Relaxed structures from a DFT study of interstitial H in amorphous In-Ga oxide (In:Ga = 1:2)

They can include metastable forms and reference structures, such as a clean host or a free molecule. Learned potentials proposed many of the starting structures, and made any amorphous part.

A periodic cell (Ga48HIn24O108, charge -1), relaxed in HSE06:
181
Lattice="13.0972 0 0 0 13.0972 0 0 0 13.0972" pbc="T T T"
O 10.673 9.472 0.052
Ga 10.344 11.277 0.143
In 5.556 4.487 0.174
O 8.477 11.013 0.2
O 0.84 5.862 0.264
O 0.437 10.616 0.344
Ga 12.934 1.69 0.525
In 4.402 12.737 0.459
O 11.201 12.804 0.65
Ga 2.695 2.967 0.755
O 2.884 8.785 0.876
O 6.745 5.953 1.02
O 6.252 2.599 1.109
O 3.845 5.623 1.141
Ga 8.545 6.19 1.068
O 6.29 12.488 1.139
O 3.329 1.286 1.245
In 5.503 7.724 1.187
Ga 11.017 4.141 1.347
O 12.756 8.111 1.271
O 0.686 0.413 1.512
O 11.46 2.38 1.456
O 9.127 7.882 1.669
Ga 7.33 11.135 1.709
O 9.293 4.669 1.805
In 9.942 0.965 1.869
Ga 13.077 6.404 1.928
In 12.82 11.714 2.008
O 7.052 9.437 2.226
O 3.211 11.863 2.225
In 11.009 8.757 2.331
O 10.935 10.855 2.33
Ga 2.265 0.351 2.427
O 2.416 3.698 2.455
O 12.399 4.756 2.452
In 1.738 8.754 2.595
Ga 6.678 2.229 2.819
Ga 3.01 5.459 2.767
O 1.596 6.693 2.808
O 8.464 1.766 3.13
O 8.274 11.937 3.203
Ga 8.167 8.444 3.316
O 11.693 7.102 3.384
O 0.533 10.164 3.393
Ga 8.348 4.709 3.513
O 6.676 3.908 3.56
O 10.725 0.214 3.667
O 8.24 6.495 3.721
O 3.344 9.261 3.767
Ga 3.86 11.007 3.754
O 5.861 0.93 3.89
In 4.97 7.929 3.905
Ga 10.03 11.497 3.884
O 0.213 12.642 3.938
O 9.657 9.41 4.024
O 2.594 1.062 4.066
O 0.254 2.501 4.144
Ga 2.167 2.916 4.195
Ga 12.9 4.281 4.163
O 4.092 5.943 4.18
O 5.586 11.093 4.183
Ga 6.805 12.389 4.296
Ga 12.298 1.005 4.623
O 9.565 3.972 4.596
O 3.972 3.025 4.743
Ga 4.263 1.225 4.84
Ga 9.179 2.147 4.808
O 1.54 4.646 4.793
O 7.008 8.251 4.806
Ga 0.974 11.256 4.847
Ga 11.207 6.772 5.102
In 5.34 4.493 5.166
O 2.781 11.626 5.163
O 10.928 2.114 5.423
O 11.917 5.081 5.496
Ga 7.901 6.742 5.682
O 10.659 11.394 5.679
O 7.114 5.124 5.999
O 9.65 7.193 5.984
O 11.963 8.186 6.041
O 4.87 8.497 5.979
O 7.358 12.716 5.993
O 8.023 2.183 6.216
O 2.032 7.737 6.195
In 10.057 9.353 6.195
Ga 10.801 3.776 6.272
O 4.604 0.302 6.384
O 12.817 0.508 6.415
In 2.379 5.657 6.378
O 0.609 10.405 6.424
Ga 6.557 9.131 6.465
O 8.133 10.155 6.483
Ga 0.479 8.587 6.648
Ga 6.489 1.126 6.786
O 5.755 2.856 6.912
O 4.301 5.238 6.878
Ga 3.355 12.095 6.905
Ga 11.319 12.585 6.949
Ga 3.456 8.679 7.033
O 2.332 2.452 7.082
Ga 7.599 3.781 7.317
O 9.44 4.475 7.301
O 7.197 7.579 7.359
Ga 7.519 11.584 7.548
Ga 1.097 1.232 7.577
O 10.352 0.809 7.77
O 3.434 10.393 7.753
O 1.87 12.678 7.793
O 11.875 3.335 7.857
O 6.141 10.332 7.945
In 4.053 3.074 8.107
O 1.484 5.157 8.241
O 10.151 9.128 8.294
O 6.693 0.147 8.359
O 11.871 11.643 8.426
O 11.708 5.957 8.472
In 5.453 6.28 8.475
O 0.548 8.632 8.532
In 0.712 11.019 8.463
O 3.622 7.655 8.559
Ga 12.906 4.596 8.741
O 7.18 5.1 8.783
Ga 9.923 5.38 8.768
Ga 11.486 1.798 8.866
O 7.878 2.707 8.904
O 8.761 11.789 8.965
In 8.685 0.857 9.119
In 8.227 8.296 9.088
O 0.173 1.475 9.211
Ga 4.864 10.69 9.215
In 11.655 7.879 9.297
O 4.31 4.773 9.436
O 4.046 12.365 9.427
O 4.817 1.897 9.652
O 9.666 6.95 9.736
In 10.471 10.754 9.703
Ga 2.554 4.932 9.845
O 6.37 7.67 9.834
In 2.171 8.302 9.911
Ga 5.66 0.224 10.072
O 2.354 3.146 10.25
Ga 7.712 4.01 10.189
O 1.665 10.844 10.214
O 10.315 1.589 10.264
O 9.569 4.508 10.398
O 13.015 4.093 10.545
O 11.917 9.529 10.518
O 6.026 11.422 10.548
O 4.208 9.455 10.605
O 8.703 9.595 10.738
Ga 2.666 12.283 10.684
O 1.975 6.318 10.846
O 7.503 0.499 10.899
Ga 0.816 2.207 10.934
Ga 3.764 2.126 11.154
In 7.928 11.529 11.197
O 2.268 0.863 11.261
O 11.941 6.831 11.289
Ga 5.572 8.232 11.313
H 4.041 10.139 11.303
O 10.153 12.028 11.449
Ga 10.232 5.899 11.477
O 6.916 3.66 11.778
O 1.512 8.653 11.829
O 5.068 0.821 11.933
Ga 10.614 0.77 11.895
O 12.417 1.325 11.903
Ga 12.945 5.325 11.929
O 4.63 7.047 12.294
O 3.319 11.376 12.297
O 8.947 6.71 12.446
In 12.545 8.867 12.372
O 3.902 3.427 12.534
In 7.1 1.663 12.568
O 6.559 8.841 12.712
In 8.652 8.798 12.742
O 11.277 4.896 12.806
O 1.084 2.879 12.946
In 2.638 6.852 12.859
Ga 2.105 10.111 12.895
O 9.162 1.297 13.053

A periodic cell (Ga48In24O108), relaxed in r2SCAN:
180
Lattice="13.0972 0 0 0 13.0972 0 0 0 13.0972" pbc="T T T"
In 5.609 4.641 0.068
O 10.676 9.494 0.079
O 0.896 5.933 0.225
O 8.371 10.88 0.307
Ga 10.243 11.282 0.283
O 0.772 10.454 0.523
In 4.372 12.896 0.478
Ga 12.908 1.823 0.581
O 3.226 8.821 0.553
Ga 2.69 3.159 0.747
O 11.197 12.807 0.71
In 5.341 7.801 0.818
O 6.202 2.687 1.033
O 6.7 6.13 1.034
Ga 8.514 6.261 1.129
O 3.972 6.082 1.172
O 6.151 12.347 1.248
O 3.331 1.502 1.272
O 12.727 8.165 1.271
Ga 11.035 4.229 1.437
O 0.656 0.527 1.561
O 11.439 2.446 1.564
O 8.972 8.033 1.666
Ga 7.065 10.889 1.714
In 9.874 1.028 1.831
O 9.307 4.773 1.862
Ga 0.054 6.48 1.889
In 12.827 11.785 1.986
In 1.705 9.07 2.126
O 3.138 12.052 2.23
In 10.947 8.797 2.329
O 6.503 9.085 2.283
Ga 2.261 0.551 2.424
O 2.58 4.006 2.421
O 12.527 4.826 2.445
O 10.893 10.906 2.376
O 1.638 6.993 2.705
Ga 6.603 2.296 2.763
Ga 3.064 5.812 2.779
O 8.386 1.935 2.984
O 8.04 11.606 3.196
O 11.55 7.092 3.331
Ga 8.103 8.378 3.335
O 6.641 4.012 3.434
O 3.374 9.369 3.363
O 0.581 10.325 3.357
Ga 8.375 4.657 3.599
Ga 3.71 11.142 3.714
O 10.154 0.256 3.774
O 8.229 6.497 3.761
O 5.833 0.948 3.877
Ga 9.859 11.488 3.902
O 4.404 6.345 3.959
In 5.047 8.393 3.984
O 9.549 9.418 4.05
O 13.077 12.76 4.007
O 2.577 1.218 4.089
Ga 2.316 3.155 4.143
O 5.449 11.019 4.148
O 0.447 2.734 4.213
Ga 13.047 4.508 4.195
Ga 6.672 12.337 4.245
O 9.649 3.825 4.541
Ga 9.331 1.872 4.677
O 4.078 3.136 4.705
O 1.723 4.946 4.735
Ga 12.632 1.241 4.838
Ga 4.256 1.313 4.883
O 6.992 8.356 4.857
Ga 0.855 11.37 4.873
In 5.393 4.7 4.997
Ga 11.168 6.813 5.087
O 2.689 11.652 5.197
O 11.101 2.1 5.364
O 11.944 5.155 5.499
Ga 7.9 6.749 5.706
O 10.621 11.405 5.691
O 7.246 5.046 5.865
O 11.955 8.259 5.941
O 4.78 8.798 5.986
O 7.312 12.547 5.953
O 8.16 2.049 6.118
O 9.638 7.218 6.051
O 1.98 7.903 6.069
Ga 10.817 3.766 6.173
In 10.092 9.39 6.222
O 4.596 0.293 6.366
O 12.958 0.552 6.541
In 2.433 5.867 6.511
O 0.457 10.555 6.461
Ga 0.432 8.725 6.604
Ga 6.479 9.156 6.602
Ga 6.588 1.074 6.685
O 4.38 5.271 6.737
O 5.877 2.809 6.822
O 8.145 9.962 6.923
Ga 11.402 12.567 6.946
Ga 3.345 8.79 7.022
Ga 3.332 12.121 6.952
O 2.432 2.458 7.064
Ga 7.677 3.711 7.21
O 9.488 4.467 7.245
O 7.073 7.496 7.286
O 10.403 0.813 7.706
Ga 1.211 1.292 7.706
Ga 7.432 11.585 7.652
O 11.918 3.333 7.797
O 3.174 10.418 7.853
O 5.925 10.457 7.932
O 1.912 12.717 7.939
In 4.189 3.08 8.011
O 1.471 5.16 8.223
O 6.714 0.182 8.328
O 3.529 7.442 8.285
O 10.306 9.169 8.31
O 11.724 5.991 8.449
In 5.526 6.294 8.402
O 0.601 8.699 8.511
O 11.931 11.725 8.502
In 0.78 11.021 8.603
Ga 12.887 4.601 8.73
O 7.253 5.105 8.677
Ga 9.916 5.434 8.707
Ga 11.533 1.799 8.813
O 7.938 2.712 8.846
In 8.298 8.403 8.954
O 8.759 11.809 9.01
In 8.731 0.859 9.08
O 0.212 1.54 9.274
O 4.359 4.783 9.327
In 11.707 7.893 9.335
Ga 4.751 10.696 9.373
O 4.043 12.437 9.441
O 4.859 1.964 9.652
O 9.649 6.99 9.706
O 6.437 7.772 9.702
In 10.509 10.809 9.742
Ga 2.605 4.927 9.762
In 2.269 8.195 9.811
Ga 5.674 0.277 10.062
Ga 7.762 4.046 10.102
O 10.374 1.551 10.227
O 2.368 3.196 10.246
O 9.618 4.522 10.351
O 4.042 9.323 10.425
O 12.992 4.101 10.546
O 11.975 9.58 10.544
O 1.549 11.072 10.511
O 6.015 11.462 10.568
O 8.741 9.643 10.691
Ga 2.695 12.47 10.739
O 1.976 6.289 10.759
O 7.503 0.546 10.875
Ga 0.814 2.291 10.971
Ga 5.477 8.32 11.101
Ga 3.8 2.26 11.157
In 7.914 11.56 11.227
O 11.941 6.834 11.3
O 2.292 1.03 11.37
Ga 10.246 5.881 11.478
O 10.095 12.028 11.556
O 6.962 3.776 11.712
O 1.497 8.618 11.724
Ga 10.636 0.781 11.882
O 5.095 0.969 11.954
O 12.418 1.384 11.97
Ga 12.952 5.31 11.951
O 4.71 6.881 11.974
O 3.363 11.623 12.306
In 12.572 8.887 12.381
Ga 2.271 10.179 12.449
In 7.129 1.791 12.5
O 3.873 3.667 12.512
O 8.988 6.704 12.492
O 6.5 8.919 12.536
In 8.644 8.778 12.61
In 2.681 6.882 12.691
O 11.296 4.9 12.846
O 9.18 1.351 12.992
O 1.042 3.04 12.999
